Relaxed point defects in InGaSnZnN4 (I-4)

Each is one defect in a periodic cell, named by the atoms that it adds and removes. Nearby atoms may have rearranged, and its site needn't be the most stable one. Unless it was free, the lattice is the bulk crystal's, which may come from another functional.

One Ga vacancy (Ga9In10N40Sn10Zn10, net moment 1 μB), relaxed in r2SCAN:
79
Lattice="-4.7597 0 9.4676 -9.5193 4.7597 0 -16.6588 -7.1395 14.2013" pbc="T T T"
N -3.514 1.311 1.114
Zn -2.42 0.009 2.342
Sn -9.559 2.329 2.342
N -3.65 -1.1 3.587
N -5.85 1.092 3.558
Ga -4.756 0.013 4.749
Ga -9.522 0.019 4.791
In -11.893 2.509 4.896
N -5.856 -1.111 5.933
N -10.588 -1.119 5.967
N -13.193 1.119 5.963
N -8.399 1.118 5.959
Zn -9.528 -2.437 7.149
Sn -11.902 -0.011 7.113
Sn -7.119 -0.023 7.148
Zn -14.297 2.369 7.156
Zn -9.354 2.246 7.308
N -12.989 -1.312 8.304
N -8.261 -1.302 8.308
N -15.577 1.264 8.306
N -10.798 1.289 8.302
N -10.771 -3.562 8.384
N -13.074 3.472 8.37
In -14.288 -0.029 9.447
Ga -11.886 -2.406 9.498
In -9.537 -0.026 9.494
Ga -16.678 2.359 9.489
Ga -11.925 2.385 9.493
In -19.063 -0.104 9.625
N -13.012 1.221 10.636
N -13.011 -3.489 10.678
N -10.804 -1.286 10.682
N -15.581 -1.232 10.678
N -17.753 1.271 10.69
N -15.589 3.474 10.662
Sn -19.01 -2.161 11.752
Sn -9.509 -2.383 11.874
Sn -14.301 -2.345 11.851
Zn -11.899 0.007 11.855
Zn -16.653 0.056 11.92
Zn -21.578 0.153 12.028
N -20.1 -3.56 12.946
N -22.729 -1.177 12.947
N -15.379 -3.651 13.027
N -17.87 -1.054 13.11
N -13.187 -1.07 13.053
N -20.162 1.1 13.064
N -15.401 1.192 13.156
Ga -14.302 -4.786 14.175
Ga -19.023 -4.703 14.188
In -21.404 -2.366 14.166
In -16.631 -2.371 14.221
In -11.92 -2.352 14.244
In -16.68 -7.124 14.251
Ga -19.025 0.004 14.251
N -22.67 -3.645 15.346
N -13.198 -3.674 15.364
N -17.931 -3.606 15.362
N -24.905 -1.083 15.385
N -20.157 -1.107 15.396
Zn -23.734 -2.315 16.494
Sn -16.696 -4.756 16.592
Sn -21.407 -4.743 16.573
Zn -19.046 -2.392 16.572
Sn -21.449 -0.005 16.584
N -24.745 -3.705 17.454
N -17.965 -5.935 17.6
N -20.326 -3.449 17.777
N -22.554 -1.27 17.789
In -23.732 -4.777 19.005
In -19.061 -4.776 18.952
Ga -21.428 -2.373 18.954
N -26.07 -1.914 19.187
N -26.116 -3.025 19.329
N -20.346 -6.03 20.154
N -22.502 -3.462 20.16
Sn -28.596 -2.562 21.214
Zn -21.418 -4.753 21.329
N -22.694 -5.849 22.515
